Relaxed structures: amorphous Ni64Si23W13

A learned potential made each cell by melting and quenching, and DFT then relaxed it at 0 K.

A cell of the glass, with its volume free (Ni64Si23W13), relaxed in r2SCAN:
100
Lattice="10.4765 0 0 0 10.4765 0 0 0 10.4765" pbc="T T T"
Ni 1.919 0.403 0.067
Si 8.004 0.495 0.114
Ni 5.258 5.589 0.39
Ni 8.588 8.848 0.542
Ni 7.387 6.74 0.755
Ni 1.293 8.486 0.789
Ni 4.115 1.221 1.044
Si 9.869 6.997 1
Ni 10.215 0.203 1.212
Ni 9.074 2.403 1.179
Ni 5.268 7.833 1.223
Si 0.986 2.214 1.341
Ni 5.997 10.112 1.291
W 6.425 2.057 1.445
Ni 7.46 4.317 1.449
Ni 4.335 3.818 1.65
Ni 1.913 4.445 1.788
Ni 3.527 9.366 1.911
W 3.378 6.473 2.242
W 9.934 4.382 2.293
Ni 10.033 8.784 2.529
Ni 1.97 0.593 2.589
Ni 0.891 6.65 2.625
Ni 7.168 8.376 2.636
W 8.098 0.193 2.683
W 6.017 5.868 2.757
Ni 8.693 6.606 2.802
Si 3.704 2.17 3.096
Si 1.734 8.779 3.077
Ni 10.221 1.543 3.215
Ni 5.322 0.657 3.413
Ni 8.153 2.533 3.422
Ni 5.896 3.32 3.426
Si 5.101 8.739 3.377
Ni 1.659 2.85 3.598
Ni 7.927 4.749 3.894
Ni 3.612 4.436 4
Si 1.409 5.086 4.127
Si 8.87 8.575 4.28
Ni 3.267 10.081 4.388
Si 4.551 6.456 4.596
Ni 10.109 3.812 4.72
Ni 6.753 9.643 4.785
Ni 9.862 6.466 4.862
Ni 0.731 9.761 4.942
Ni 8.968 0.448 4.975
Si 6.666 1.663 4.951
W 2.262 7.318 5.046
W 7.023 7.039 5.114
Ni 4.423 2.469 5.309
Si 0.392 1.689 5.362
Ni 5.937 4.66 5.435
Ni 4.689 8.562 5.597
Ni 2.061 3.456 5.846
Ni 8.441 2.688 5.923
Si 8.359 4.958 6.003
Ni 2.345 1.135 6.366
Ni 0.856 5.398 6.421
Ni 8.897 9 6.386
W 4.913 0.409 6.527
Si 3.9 4.448 6.484
Si 2.689 9.391 6.624
Ni 7.386 0.457 6.77
Ni 4.628 6.61 6.828
W 0.584 7.976 6.896
Ni 8.986 6.713 7.234
Ni 0.104 0.247 7.341
Ni 0.143 2.964 7.337
W 6.654 8.576 7.252
W 6.263 2.931 7.426
Ni 6.753 5.758 7.566
Ni 3.852 2.555 7.839
Si 8.676 1.749 7.929
W 2.509 6.651 8.009
Ni 8.618 4.142 8.07
Ni 4.347 8.736 8.192
Ni 2.114 4.242 8.351
Ni 3.307 0.381 8.515
Ni 4.653 4.843 8.544
Si 0.098 5.369 8.506
Si 1.637 1.84 8.552
Ni 8.494 9.854 8.65
Ni 1.954 8.898 8.875
W 5.883 0.696 8.957
Si 5.352 6.958 9.094
Si 7.972 7.311 9.121
Ni 10.207 7.58 9.281
Ni 10.078 1.496 9.58
Si 6.873 4.705 9.595
Ni 7.652 2.615 9.749
Si 0.073 9.77 9.651
Ni 6.459 8.841 9.825
Ni 5.214 2.971 9.937
Ni 0.417 3.686 10.193
Ni 9.067 5.259 10.242
Ni 2.754 2.752 10.29
Ni 3.357 7.421 10.314
Si 4.062 9.677 10.27
Si 3.192 4.944 10.366
Ni 1.233 6.033 10.457

A cell of the glass, with its volume free (Ni64Si23W13), relaxed in r2SCAN:
100
Lattice="10.4887 0 0 0 10.4887 0 0 0 10.4887" pbc="T T T"
Si 6.278 4.076 0.029
Ni 9.226 0.679 0.111
Si 3.615 9.102 0.168
Si 0.8 6.458 0.302
Ni 1.265 8.704 0.27
Ni 0.882 1.925 0.506
Ni 10.472 4.419 0.656
W 6.756 6.539 0.745
Si 9.047 2.731 0.774
Ni 5.805 8.871 0.863
Ni 4.765 0.646 0.993
Ni 4.223 3.351 1.104
Ni 4.359 7.012 1.14
Ni 6.779 2.049 1.176
W 8.376 8.985 1.195
Si 3.098 5.261 1.339
Ni 2.378 0.159 1.395
Ni 7.802 4.247 1.795
Ni 1.692 3.553 2.019
Ni 0.106 10.172 1.987
Si 9.071 6.021 2.076
Ni 10.386 7.808 2.078
Ni 8.636 1.038 2.434
Ni 1.25 5.872 2.518
W 2.521 8.432 2.547
Si 0.308 1.812 2.735
Si 3.004 1.919 2.652
W 5.582 5.093 2.738
W 6.552 10.311 2.738
Ni 5.224 8.026 3.037
Ni 5.188 2.303 3.051
Ni 9.986 4.104 3.082
Ni 7.418 7.332 3.112
Ni 3.522 6.266 3.407
Si 7.291 2.801 3.585
W 4.156 10.364 3.592
Ni 3.371 3.923 3.693
Ni 1.744 0.352 3.911
Ni 8.691 9.152 3.912
Si 0.465 8.93 3.972
Ni 7.67 5.032 4.111
Ni 9.826 6.484 4.192
Ni 9.301 2.235 4.414
Ni 1.184 2.724 4.629
Si 1.177 4.933 4.583
Ni 1.688 7.184 4.684
Si 3.769 8.129 4.794
Ni 5.52 6.467 4.991
Si 7.921 0.57 5.073
Ni 5.786 1.257 5.112
Ni 3.466 1.946 5.126
W 5.374 3.845 5.24
W 6.182 9.134 5.221
Ni 10.151 0.108 5.271
Si 8.001 7.188 5.35
Ni 9.599 4.32 5.644
Ni 3.221 5.261 5.695
Ni 7.6 2.773 5.983
Ni 10.269 8.211 6.018
Si 1.666 0.996 6.14
Ni 3.957 10.264 6.338
Ni 7.326 5.23 6.431
Ni 0.595 6.045 6.573
Ni 10.068 2.053 6.736
Si 1.914 7.975 6.805
W 8.312 9.323 6.949
Ni 4.136 7.841 6.95
W 1.327 3.786 7.126
Ni 6.507 7.375 7.119
Si 4.647 1.833 7.151
Si 4.956 5.651 7.321
Ni 6.702 0.963 7.506
Ni 0.516 10.086 7.509
Ni 3.687 3.729 7.651
Ni 6.194 3.593 7.804
Si 8.722 4.004 7.755
Si 5.751 9.344 7.815
Ni 2.641 5.946 7.933
W 8.87 6.821 7.851
Si 9.015 0.822 8.325
Ni 2.014 1.591 8.348
Ni 0.648 7.588 8.616
Ni 2.573 9.215 8.584
Ni 0.13 5.239 8.781
Ni 6.692 5.777 8.846
Ni 4.37 0.217 8.922
Ni 10.221 2.807 9.062
Ni 7.737 2.442 9.34
Ni 4.931 7.673 9.282
Ni 9.467 9.171 9.304
Ni 7.279 8.18 9.353
Ni 5.269 2.295 9.558
Si 0.853 0.085 9.717
Ni 4.411 5.129 9.721
W 2.096 3.988 9.78
Ni 8.47 4.728 9.942
W 6.853 0.102 9.955
Ni 2.727 6.918 9.991
Si 3.134 1.74 10.31
Ni 9.205 6.984 10.354

A cell of the glass, with its volume free (Ni64Si23W13), relaxed in r2SCAN:
100
Lattice="10.4866 0 0 0 10.4866 0 0 0 10.4866" pbc="T T T"
Ni 4.472 0.131 0.109
Ni 5.355 8.164 0.253
Ni 0.143 8.502 0.306
W 9.485 6.393 0.448
Ni 8.206 3.43 0.513
Ni 3.661 2.393 0.64
Ni 2.58 8.861 0.6
Si 6.723 9.957 0.641
Ni 1.592 4.865 0.74
Ni 0.733 0.315 0.894
Ni 5.501 5.899 1.123
Ni 5.875 3.543 1.393
Ni 8.943 10.042 1.618
Si 2.809 0.419 1.84
Ni 7.237 1.434 1.752
Ni 1.254 2.553 1.77
Ni 7.45 7.734 1.775
Si 9.472 1.933 1.88
Ni 9.982 4.346 1.857
Ni 1.247 6.893 1.942
Si 3.731 7.208 1.867
Si 7.644 5.231 1.992
Ni 3.655 4.603 2.071
Ni 4.579 9.356 2.107
Ni 4.898 1.269 2.341
Si 0.331 8.901 2.448
Si 1.536 4.484 3.095
Ni 9.428 6.445 3.076
Ni 0.481 0.622 3.239
Ni 7.645 3.295 3.206
Ni 2.498 8.896 3.151
W 6.756 9.829 3.159
Si 4.988 3.174 3.444
Ni 5.796 5.486 3.517
Ni 9.005 8.817 3.742
Ni 2.825 6.42 3.771
W 2.493 2.001 3.929
Ni 8.682 0.937 3.982
Ni 9.933 3.256 4.004
Si 7.468 7.166 4.047
W 5.083 7.902 4.116
Ni 6.33 1.533 4.29
Ni 0.683 7.685 4.389
Ni 3.497 4.35 4.544
W 4.223 10.408 4.563
Ni 8.162 5.06 4.868
Si 10.453 5.452 4.895
Ni 1.681 10.246 5.117
Ni 5.982 3.963 5.35
Si 2.781 8.168 5.332
Si 9.942 9.93 5.443
Ni 1.332 3.806 5.457
Ni 0.113 1.672 5.628
W 7.285 9.488 5.632
Ni 4.25 2.408 5.809
W 8.026 2.482 5.787
Ni 4.249 6.267 5.841
W 9.199 7.319 6.05
Ni 6.655 6.66 6.188
Si 5.767 0.873 6.374
Si 2.453 1.434 6.577
Ni 9.602 4.142 6.747
Si 3.015 4.39 6.74
Ni 0.899 8.339 6.683
W 5.073 8.677 6.711
Si 7.163 4.601 7.105
Ni 0.776 5.865 7.133
Ni 2.925 9.735 7.126
Ni 0.739 0.228 7.488
Ni 5.905 2.807 7.65
Ni 9.095 9.618 7.553
Ni 7.485 0.902 7.732
W 2.893 7.066 7.731
Si 9.604 1.729 7.763
Ni 1.146 2.848 7.781
Ni 4.797 4.985 7.883
Si 7.518 8.06 7.864
Ni 4.57 0.703 8.222
Ni 8.262 5.916 8.417
Ni 3.604 2.821 8.514
Ni 5.559 7.08 8.549
Ni 9.964 7.535 8.514
Ni 8.199 3.173 8.614
Ni 2.356 4.866 8.823
Ni 1.531 8.853 8.907
Ni 6.279 9.668 8.9
Si 3.949 8.958 9.121
W 10.272 4.641 9.278
W 2.306 0.693 9.402
Si 10.142 10.232 9.474
Ni 6.48 4.569 9.569
Ni 1.264 6.692 9.788
Ni 8.209 0.879 10.041
W 6.018 1.986 9.966
Ni 10.209 2.2 10.031
Si 1.792 3.03 10.027
Ni 8.321 8.692 9.976
Si 4.325 4.365 10.205
Ni 3.576 6.513 10.151
Si 7.063 6.69 10.23

A cell of the glass, with its volume free (Ni64Si23W13), relaxed in r2SCAN:
100
Lattice="10.4864 0 0 0 10.4864 0 0 0 10.4864" pbc="T T T"
Ni 3.348 1.147 0.005
Ni 0.855 7.609 0.121
Ni 9.998 9.628 0.141
Si 1.859 9.732 0.102
Ni 7.249 5.711 0.339
Si 4.582 9.515 0.32
Ni 8.438 1.002 0.529
W 9.813 5.251 0.556
Ni 7.603 3.289 0.672
Ni 5.968 7.764 0.833
Ni 5.969 0.767 0.869
Ni 4.982 3.073 0.953
Ni 3.254 4.778 1.207
Ni 3.283 7.745 1.162
Ni 0.965 1.264 1.251
Ni 7.649 9.395 1.336
Ni 1.164 3.764 1.719
Si 1.447 6.199 1.726
Si 5.417 5.38 1.816
Ni 3.229 10.313 1.944
Si 2.973 2.294 1.981
W 9.503 7.534 1.985
Ni 1.024 9.11 2.14
Si 9.621 0.039 2.323
W 9.456 2.753 2.339
Ni 7.992 5.082 2.513
Si 7.082 7.299 2.747
Ni 7.416 1.09 2.774
Si 6.503 3.202 2.757
W 5.561 9.517 2.83
Ni 4.962 1.49 3.032
Ni 4.216 3.786 3.292
Ni 4.64 7.005 3.292
Si 2.866 8.519 3.421
W 10.323 4.969 3.482
Ni 2.501 5.355 3.48
Ni 8.059 9.371 3.646
Ni 1.723 2.729 3.849
Ni 0.95 7.287 3.829
Ni 6.082 5.251 4.061
Ni 3.187 0.389 4.248
Ni 10.425 9.529 4.342
Ni 8.073 3.428 4.389
Ni 9.191 7.42 4.478
W 9.092 1.066 4.759
Si 8.113 5.589 4.948
Ni 6.71 7.711 4.914
W 6.344 0.379 4.953
Ni 4.49 8.859 4.962
Ni 5.729 2.97 5.102
Si 1.15 0.938 5.251
Ni 2.841 6.917 5.285
Ni 10.328 3.237 5.351
Si 1.782 4.595 5.49
Ni 4.091 4.912 5.493
Ni 1.92 9.144 5.501
W 3.41 2.344 5.704
Ni 10.368 5.781 5.92
Si 8.301 9.146 5.885
Si 4.971 7.021 6.082
Si 7.527 2.401 6.366
Si 0.178 7.98 6.406
Si 4.227 10.452 6.41
Ni 6.393 5.357 6.598
Ni 8.315 6.972 6.741
Ni 10.32 10.287 6.792
Ni 8.543 4.347 6.857
Ni 6.057 9.09 7.047
Ni 1.348 2.279 7.143
Ni 7.782 0.326 7.23
Ni 5.635 1.55 7.23
Si 4.966 3.713 7.222
Ni 3.421 8.365 7.243
Ni 2.282 0.14 7.31
Ni 9.511 2.116 7.376
Ni 1.735 6.477 7.434
Ni 2.683 4.223 7.569
Ni 4.306 5.962 7.917
W 0.257 4.273 8.02
Ni 8.88 8.822 8.191
Ni 3.462 2.098 8.289
Ni 1.068 8.789 8.469
W 9.976 6.629 8.674
W 6.873 6.786 8.67
Ni 4.47 10.411 8.687
Ni 7.513 2.191 8.846
Si 9.256 0.511 8.951
Ni 4.97 8.136 9.039
Ni 6.087 4.319 9.093
Si 8.356 4.385 9.135
Ni 0.979 0.782 9.173
Si 2.82 7.456 9.272
W 6.928 9.736 9.44
Si 5.425 1.931 9.504
Si 3.866 4.15 9.573
Ni 1.775 5.498 9.83
Ni 9.778 2.662 9.949
W 1.676 3.004 9.889
Ni 4.716 6.087 10.264
Ni 8.428 7.741 10.271

A cell of the glass, with its volume free (Ni64Si23W13), relaxed in r2SCAN:
100
Lattice="10.4692 0 0 0 10.4692 0 0 0 10.4692" pbc="T T T"
W 0.515 3.299 0.295
Ni 1.667 1.037 0.405
Ni 7.314 8.094 0.41
Si 6.04 10.135 0.408
Ni 7.763 5.64 0.604
Ni 8.416 3.387 0.836
Ni 1.442 5.884 0.813
Ni 2.884 3.358 0.907
Ni 9.67 1.214 1.042
Si 3.171 9.748 1.028
Ni 5.863 4.156 1.19
Ni 9.469 9.072 1.164
Ni 4.974 8.255 1.46
Si 9.715 5.134 1.673
Ni 3.923 5.532 1.711
Si 4.731 2.271 1.833
Si 6.178 6.41 1.957
Ni 7.666 10.09 2.025
Si 0.4 7.502 2.122
Ni 2.626 7.667 2.082
Ni 8.649 7.046 2.268
W 0.954 9.965 2.283
W 7.202 2.063 2.447
Ni 5.294 10.437 2.492
Ni 1.198 4.474 2.6
Ni 3.17 0.931 2.825
W 1.15 2.085 2.792
Ni 9.476 3.181 3.091
Ni 7.707 4.834 3.052
Ni 3.438 3.635 3.245
Si 9.299 0.746 3.297
Ni 6.854 8.153 3.399
Ni 4.56 7.069 3.538
Si 3.366 9.194 3.528
Si 5.663 3.988 3.627
Si 2.575 5.945 3.748
Ni 9.352 8.856 3.686
Ni 0.01 6.154 3.921
Si 6.913 0.066 4.153
Ni 5.069 1.792 4.174
Ni 1.451 8.081 4.228
Si 8.299 6.623 4.459
Ni 5.212 9.222 4.784
W 0.8 0.04 4.87
W 7.654 2.579 4.934
Ni 2.603 2.279 4.995
Ni 1.463 4.33 5.02
Si 0.075 2.549 5.101
Ni 4.209 5.069 5.224
Ni 3.368 0.152 5.29
Si 5.871 7.058 5.323
Ni 9.351 4.551 5.367
Ni 8.74 0.053 5.479
Ni 6.777 4.855 5.465
Ni 3.594 7.512 5.738
W 9.927 8.106 5.974
Si 5.181 3.053 6.086
Ni 6.066 0.721 6.172
W 1.457 6.384 6.316
Ni 7.026 8.974 6.468
Ni 1.932 9.079 6.5
Ni 7.774 6.739 6.6
Ni 1.492 1.497 6.919
Ni 9.246 1.981 6.859
Ni 2.923 3.762 7.034
W 4.461 9.459 7.166
Ni 3.903 1.454 7.262
Ni 10.332 10.207 7.342
Si 3.746 5.759 7.432
Ni 8.254 4.255 7.465
W 0.365 3.742 7.563
Si 9.689 6.112 7.635
Ni 5.473 7.158 7.55
Si 7.905 0.359 7.688
Ni 5.696 4.69 7.741
Ni 6.743 2.441 7.772
Ni 2.995 7.678 8.24
Ni 0.633 7.98 8.227
Ni 8.764 8.617 8.285
Ni 5.755 0.395 8.684
W 2.331 10.219 8.663
Si 6.581 8.621 8.821
Si 0.325 1.457 8.948
Si 4.747 2.751 8.918
W 1.543 5.522 8.89
Ni 7.646 6.436 8.86
Ni 2.391 2.566 9.056
Ni 8.785 2.333 9.22
Si 7.076 4.159 9.494
Ni 3.86 4.725 9.583
Ni 9.471 4.803 9.553
Ni 4.414 8.959 9.699
Ni 10.466 9.863 9.738
Ni 8.054 0.02 9.945
Ni 5.572 6.423 10.095
W 9.745 7.166 10.185
Ni 4.107 1.073 10.433
Ni 6.452 2.074 10.405
Si 3.439 6.91 10.44
Ni 1.672 8.274 10.387

A cell of the glass, with its volume free (Ni64Si23W13), relaxed in r2SCAN:
100
Lattice="10.4846 0 0 0 10.4846 0 0 0 10.4846" pbc="T T T"
Ni 1.265 7.256 0.016
Ni 3.385 10.366 0.238
Ni 7.773 4.078 0.309
Ni 1.557 4.932 0.522
Si 9.704 7.855 0.613
W 1.855 2.162 0.701
Si 6.073 2.414 0.989
Si 3.079 8.297 0.987
Ni 10.112 3.634 1.091
Ni 7.228 6.588 1.086
Ni 9.911 1.26 1.336
Si 7.466 8.865 1.395
Ni 5.382 9.64 1.433
W 3.667 3.947 1.532
Si 5.047 6.328 1.472
Ni 7.302 0.63 2.01
Ni 4.122 1.229 2.035
Ni 6.249 4.458 1.99
Si 8.701 5.187 2.043
Ni 0.164 6.188 1.955
Ni 9.567 9.582 2.011
Ni 1.149 8.368 2.201
Ni 2.788 6.476 2.36
W 1.575 0.255 2.459
W 8.171 2.805 2.835
Ni 1.437 4.491 2.797
Ni 8.752 7.371 2.91
Ni 3.6 9.154 2.96
Si 0.301 2.558 3.088
Ni 2.617 2.545 3.341
W 5.428 2.686 3.545
Ni 4.671 5.338 3.506
W 5.981 7.814 3.451
Ni 5.637 10.44 3.799
Ni 9.666 0.76 3.886
Ni 7.902 9.448 3.869
W 7.108 5.504 4.049
Si 10.25 9.046 4.145
Ni 9.753 5.198 4.177
Ni 0.921 7.022 4.185
Si 3.477 0.588 4.265
Si 3.355 7.434 4.341
Ni 2.692 5.334 4.702
W 7.452 1.289 4.832
Ni 1.945 9.318 4.911
Ni 1.228 1.242 4.995
Ni 1.067 3.68 5.033
Si 8.454 3.599 5.18
Si 3.231 2.967 5.417
W 8.509 7.328 5.432
Ni 4.319 9.221 5.497
Ni 5.206 4.082 5.584
Ni 5.113 1.417 5.769
W 5.393 6.558 5.767
Si 6.569 9.097 5.788
Ni 8.895 9.971 6.034
Si 0.8 5.911 6.159
Si 9.802 1.716 6.251
Ni 0.222 8.212 6.25
Ni 2.717 7.246 6.532
Ni 2.957 0.85 6.56
Ni 7.722 5.161 6.575
Ni 6.923 2.891 6.744
Ni 9.99 4.183 6.727
Ni 3.084 4.712 6.927
Si 2.569 9.346 7.346
W 1.435 2.711 7.383
Ni 0.583 0.099 7.463
Ni 7.093 7.233 7.463
Ni 4.92 8.258 7.601
Si 6.298 1.006 7.708
W 4.358 2.715 7.79
Ni 5.665 4.911 7.814
Ni 9.49 6.567 7.786
Ni 8.515 1.033 8.029
Ni 7.088 9.501 8.034
Si 9.337 9.021 8.106
Si 3.858 6.236 8.295
Ni 4.391 0.077 8.437
Ni 1.394 5.77 8.437
Ni 0.923 8.173 8.426
Ni 8.786 3.629 8.622
Ni 2.314 1.111 8.976
Si 7.558 5.559 9.042
Ni 6.535 2.811 9.126
Ni 2.907 3.921 9.313
Ni 3.228 8.309 9.266
Ni 10.477 1.66 9.363
Si 0.424 3.935 9.379
Ni 5.657 6.806 9.585
Ni 7.973 7.857 9.65
Si 5.514 9.001 9.759
Ni 6.445 0.554 10.059
Ni 4.277 2.094 10.162
Ni 5.277 4.487 10.198
Ni 9.596 5.717 10.174
Ni 8.837 10.118 10.171
Si 8.39 1.946 10.321
W 0.92 9.901 10.359
Ni 3.431 6.154 10.479
